Relaxed structures: P4/nmm LaCuOS(001) on Pm-3m TlBr(100)

2 cells of LaCuOS(001) on 2 of TlBr(100), with [1-10] along [011]; the film is strained by −0.3% and −0.3% in the plane and +0.3% along its normal. The learned potential PET-MAD placed the film on the substrate, for up to three pairs of terminations. DFT then relaxed up to 6 Å on each side of the interface, with the rest of the substrate held and the rest of the film rigid, and the same atoms of each slab alone.

The interface (10 Br, 12 Cu, 12 La, 12 O, 12 S and 10 Tl atoms), relaxed in r2SCAN+rVV10:
68
Lattice="3.9523 3.9523 0 -3.9523 3.9523 0 0 0 60.48" pbc="T T F"
Tl -3.941 3.955 7.849
Br -1.974 1.975 9.408
Br 1.978 1.981 9.411
Tl -0.001 3.95 11.21
Tl -3.947 3.95 11.694
Br -1.976 1.976 13.469
Br 1.976 1.976 13.469
Tl 0 0 15.445
Tl 0 3.952 15.445
Br -1.976 1.976 17.422
Br 1.976 1.976 17.422
Tl 0 0 19.398
Tl 0 3.952 19.398
Br -1.976 1.976 21.374
Br 1.976 1.976 21.374
Tl 0.006 3.955 23.209
Tl -3.943 3.955 23.488
Br -1.96 1.98 25.28
Br 1.986 1.988 25.28
Tl 0.012 3.966 26.714
Cu -1.943 1.985 27.86
Cu -1.944 5.948 27.86
S 0.033 1.919 28.928
S 0.034 6.017 28.927
La -1.943 3.969 30.624
La 2.015 3.969 30.624
O -1.94 1.993 31.882
O -3.916 3.969 31.909
O 0.036 3.969 31.9
O -1.94 5.945 31.882
La 0.036 1.994 33.169
La 0.036 5.943 33.169
S -1.939 3.969 34.788
S 2.013 3.969 34.788
Cu -1.939 1.993 36.143
Cu -3.916 3.969 36.144
Cu 0.036 3.969 36.144
Cu -1.939 5.945 36.143
S 0.037 1.993 37.498
S 0.037 5.945 37.498
La -1.94 3.968 39.119
La 2.013 3.969 39.119
O -1.938 1.992 40.391
O -3.916 3.97 40.389
O 0.036 3.97 40.389
O -1.938 5.944 40.391
La 0.037 1.993 41.661
La 0.037 5.945 41.661
S -1.939 3.969 43.282
S 2.013 3.969 43.282
Cu -1.939 1.993 44.637
Cu -3.916 3.969 44.637
Cu 0.036 3.969 44.637
Cu -1.939 5.945 44.637
S 0.037 1.993 45.992
S 0.037 5.945 45.992
La -1.938 3.969 47.586
La 2.014 3.969 47.586
O -1.936 1.993 48.853
O -3.912 3.969 48.87
O 0.04 3.969 48.87
O -1.936 5.945 48.853
La 0.039 1.992 50.114
La 0.039 5.944 50.114
S -1.937 3.976 51.862
S 2.015 3.976 51.862
Cu -3.911 3.958 52.651
Cu 0.041 3.958 52.651

The slab of Pm-3m TlBr(100) alone (10 Br and 10 Tl atoms), relaxed in r2SCAN+rVV10:
20
Lattice="3.9523 3.9523 0 -3.9523 3.9523 0 0 0 33.6" pbc="T T F"
Tl -3.941 3.955 7.233
Br -1.974 1.975 8.792
Br 1.978 1.981 8.795
Tl -0.001 3.95 10.593
Tl -3.947 3.95 11.078
Br -1.976 1.976 12.853
Br 1.976 1.976 12.853
Tl 0 0 14.829
Tl 0 3.952 14.829
Br -1.976 1.976 16.805
Br 1.976 1.976 16.805
Tl 0 0 18.782
Tl 0 3.952 18.782
Br -1.976 1.976 20.758
Br 1.976 1.976 20.758
Tl 0.003 3.947 22.536
Tl 0.003 7.9 23.004
Br -1.974 1.974 24.781
Br -1.974 5.925 24.78
Tl 0.005 3.95 26.266

The strained slab of P4/nmm LaCuOS(001) alone (12 Cu, 12 La, 12 O and 12 S atoms), relaxed in r2SCAN+rVV10:
48
Lattice="3.9523 3.9523 0 -3.9523 3.9523 0 0 0 38.4" pbc="T T F"
Cu -1.925 1.995 6.907
Cu -1.925 5.947 6.907
S 0.051 2.002 7.684
S 0.051 5.954 7.684
La -1.933 3.975 9.444
La 2.019 3.975 9.444
O -1.932 1.999 10.708
O -3.908 3.975 10.725
O 0.045 3.975 10.725
O -1.932 5.951 10.708
La 0.044 1.999 11.987
La 0.044 5.951 11.987
S -1.933 3.975 13.603
S 2.019 3.975 13.603
Cu -1.933 1.999 14.958
Cu -3.91 3.975 14.958
Cu 0.043 3.975 14.958
Cu -1.933 5.951 14.958
S 0.043 1.998 16.313
S 0.043 5.951 16.313
La -1.934 3.974 17.934
La 2.019 3.974 17.934
O -1.932 1.998 19.206
O -3.91 3.975 19.204
O 0.042 3.975 19.204
O -1.932 5.95 19.206
La 0.044 1.999 20.476
La 0.044 5.951 20.476
S -1.933 3.975 22.097
S 2.019 3.975 22.097
Cu -1.933 1.999 23.451
Cu -3.91 3.975 23.452
Cu 0.043 3.975 23.452
Cu -1.933 5.951 23.451
S 0.043 1.998 24.806
S 0.043 5.951 24.806
La -1.932 3.975 26.401
La 2.021 3.975 26.401
O -1.929 1.999 27.668
O -3.906 3.975 27.684
O 0.046 3.975 27.684
O -1.93 5.951 27.668
La 0.045 1.997 28.929
La 0.045 5.95 28.929
S -1.931 3.982 30.677
S 2.021 3.982 30.677
Cu -3.905 3.964 31.466
Cu 0.047 3.964 31.466
